Relaxed structures from a DFT study of these cases:
- a 2-atom Cu cluster on Mo(110), with half a layer of O in threefold hollows (2×1)
- a single Cu adatom on Mo(110), with half a layer of O in threefold hollows (2×1)
- a 3-atom Cu cluster on Mo(110), with half a layer of O in threefold hollows (2×1)
- a 4-atom Cu cluster on Mo(110), with half a layer of O in threefold hollows (2×1)
- a 5-atom Cu cluster on Mo(110), with half a layer of O in threefold hollows (2×1)
- a 6-atom Cu cluster on Mo(110), with half a layer of O in threefold hollows (2×1)

They can include metastable forms and reference structures, such as a clean host or a free molecule. Learned potentials proposed many of the starting structures, and made any amorphous part.

A slab (Cu6Mo64O8), relaxed in PBEsol with the first 32 atoms held:
78
Lattice="10.8912 0 0 -3.6304 10.2683 0 0 0 26.3" pbc="T T F"
Mo 0.908 1.284 2
Mo 3.63 1.284 2
Mo 6.353 1.284 2
Mo 9.076 1.284 2
Mo 0 3.851 2
Mo 2.723 3.851 2
Mo 5.446 3.851 2
Mo 8.168 3.851 2
Mo -0.908 6.418 2
Mo 1.815 6.418 2
Mo 4.538 6.418 2
Mo 7.261 6.418 2
Mo -1.815 8.985 2
Mo 0.908 8.985 2
Mo 3.63 8.985 2
Mo 6.353 8.985 2
Mo 0 0 4.223
Mo 2.723 0 4.223
Mo 5.446 0 4.223
Mo 8.168 0 4.223
Mo -0.908 2.567 4.223
Mo 1.815 2.567 4.223
Mo 4.538 2.567 4.223
Mo 7.261 2.567 4.223
Mo -1.815 5.134 4.223
Mo 0.908 5.134 4.223
Mo 3.63 5.134 4.223
Mo 6.353 5.134 4.223
Mo -2.723 7.701 4.223
Mo 0 7.701 4.223
Mo 2.723 7.701 4.223
Mo 5.446 7.701 4.223
Mo 3.605 1.303 6.393
Mo 6.338 1.269 6.427
Mo 9.063 1.296 6.438
Mo 5.444 3.84 6.435
Mo 2.698 3.865 6.396
Mo 8.16 3.871 6.434
Mo 1.798 6.44 6.39
Mo 7.245 6.439 6.431
Mo -1.814 9.017 6.439
Mo 0.89 9.008 6.396
Mo 3.623 8.971 6.434
Mo 6.34 9 6.432
Mo 0.885 1.302 6.484
Mo -0.009 3.881 6.471
Mo -0.902 6.445 6.454
Mo 4.533 6.415 6.452
Mo 5.339 0.084 8.557
Mo 7.209 2.474 8.62
Mo 4.414 2.639 8.563
Mo 6.328 5.025 8.65
Mo 0.932 5.119 8.63
Mo 3.527 5.226 8.572
Mo 8.976 5.272 8.631
Mo 0.005 7.69 8.618
Mo 2.645 7.781 8.568
Mo 8.086 7.848 8.606
Mo 4.524 10.161 8.639
Mo -0.912 10.255 8.634
Mo 10.762 0.099 8.689
Mo 1.829 2.543 8.652
Mo 9.869 2.684 8.651
Mo 5.492 7.628 8.697
O 6.77 0.806 9.824
O 1.352 0.926 9.8
O 5.808 3.365 9.816
O 4.933 5.967 9.812
O 4.036 8.528 9.79
O -1.321 8.653 9.789
O 0.586 3.534 9.901
O -0.269 6.12 9.906
Cu 8.765 1.47 10.603
Cu 7.981 3.893 10.637
Cu 7.356 6.374 10.563
Cu -0.691 3.238 11.289
Cu -1.406 5.613 11.338
Cu 8.717 4.054 12.885
